Relaxed surfaces of Hg4CdTe5 (P21)

Miller indices refer to the conventional cell with roughly a = 16.4 Å, b = 7.5 Å, c = 19.9 Å, beta = 110.5°. A slab's termination, or an adsorbate's site, needn't be the most stable one. Unless it was free, the lattice is the bulk crystal's, which may come from another functional.

A (102) slab (12 Cd, 48 Hg and 60 Te atoms), relaxed in r2SCAN+rVV10 with the first 46 atoms held:
120
Lattice="7.5423 0 0 0 43.9291 0 0 0 28.3947" pbc="T T F"
Te 4.732 6.144 11.747
Cd 0.004 6.163 11.692
Te 0.89 20.824 11.655
Hg 7.168 18.375 11.923
Hg 3.69 20.536 11.858
Te 0.983 8.788 12.09
Cd 3.823 8.782 12.093
Hg 0.031 38.02 12.171
Te 4.732 37.962 12.208
Te 0.934 40.664 12.486
Hg 7.46 13.528 12.741
Hg 3.758 40.565 12.739
Te 4.691 14.068 12.938
Te 0.919 16.359 13.304
Te 4.72 1.86 13.376
Hg 3.692 16.917 13.369
Hg 7.145 34.133 13.359
Hg 0.028 1.852 13.498
Te 0.958 4.511 13.78
Cd 3.777 4.471 13.804
Te 4.614 33.46 14.101
Te 4.798 21.725 14.166
Hg 0.196 21.935 14.169
Hg 3.967 36.151 14.226
Te 1.027 36.362 14.229
Te 0.843 24.626 14.294
Te 4.729 9.647 14.615
Cd 0.006 9.686 14.591
Hg 3.799 12.306 14.897
Te 0.949 12.297 15.019
Hg 3.374 23.953 15.036
Hg 7.463 41.169 15.026
Te 4.69 41.728 15.091
Te 0.92 0.089 15.457
Hg 3.688 0.629 15.654
Hg 7.529 17.521 15.655
Te 4.705 17.422 15.909
Te 0.961 20.125 16.186
Hg 3.803 20.067 16.223
Cd 0.051 5.375 16.301
Te 4.754 5.369 16.305
Hg 7.461 37.55 16.537
Hg 3.397 39.711 16.472
Te 0.961 8.013 16.648
Cd 3.775 7.994 16.703
Te 4.661 37.262 16.74
Te 4.604 6.695 7.005
Te 0.854 9.6 7.376
Te 4.622 38.518 7.474
Hg 7.167 7.186 7.845
Te 0.884 41.448 7.804
Te 4.586 26.832 7.979
Hg 3.405 8.905 8.128
Te 0.9 29.354 8.339
Cd 7.184 39.041 8.302
Te 4.582 2.437 8.559
Hg 3.431 40.718 8.607
Hg 7.153 26.914 8.944
Te 4.609 34.249 9.046
Hg 4.024 5.086 9.235
Te 1.021 5.197 9.241
Hg 3.559 24.634 9.287
Hg 7.122 2.834 9.467
Te 4.594 22.116 9.494
Hg 3.369 28.879 9.519
Cd 3.938 36.909 9.691
Te 1.025 37.028 9.663
Cd 7.197 34.617 9.865
Te 4.798 10.424 10.02
Hg 0.251 10.491 9.962
Te 0.83 13.217 10.163
Hg 6.975 23.07 10.28
Hg 7.426 42.231 10.274
Hg 7.012 30.455 10.395
Te 1.062 25.21 10.53
Te 4.631 42.257 10.589
Hg 3.733 1.078 10.816
Te 0.896 0.898 10.964
Hg 3.376 12.64 10.966
Te 4.6 18.039 11.017
Te 0.998 32.713 11.388
Hg 4.049 32.96 11.413
Te 4.616 30.094 11.613
Te 0.845 27.992 16.782
Hg 0.278 25.126 16.982
Te 4.769 25.373 17.007
Hg 7.147 1.517 17.429
Te 4.667 13.259 17.431
Te 0.828 40.047 17.377
Hg 7.505 13.08 17.579
Te 0.859 15.83 17.806
Te 4.833 32.877 17.864
Hg 3.241 27.631 18
Hg 3.655 15.856 18.121
Hg 3.204 35.016 18.114
Te 4.601 0.941 18.232
Te 1.027 3.733 18.374
Hg 4.023 3.666 18.433
Cd 3.426 23.469 18.53
Te 4.796 21.058 18.732
Cd 0.167 21.177 18.704
Hg 3.35 11.324 18.928
Hg 7.14 29.207 18.875
Te 0.822 35.97 18.901
Hg 7.33 33.453 19.108
Te 4.793 8.961 19.154
Hg 0.253 9.072 19.159
Te 0.838 23.837 19.349
Hg 3.382 31.172 19.451
Te 0.811 11.721 19.836
Hg 7.202 17.369 19.788
Cd 3.412 19.046 20.093
Te 4.671 28.733 20.056
Hg 7.176 5.253 20.267
Te 0.815 31.255 20.415
Hg 3.396 6.971 20.55
Te 4.655 16.638 20.591
Te 0.851 19.568 20.921
Te 4.625 4.557 21.019
Te 0.833 7.462 21.39
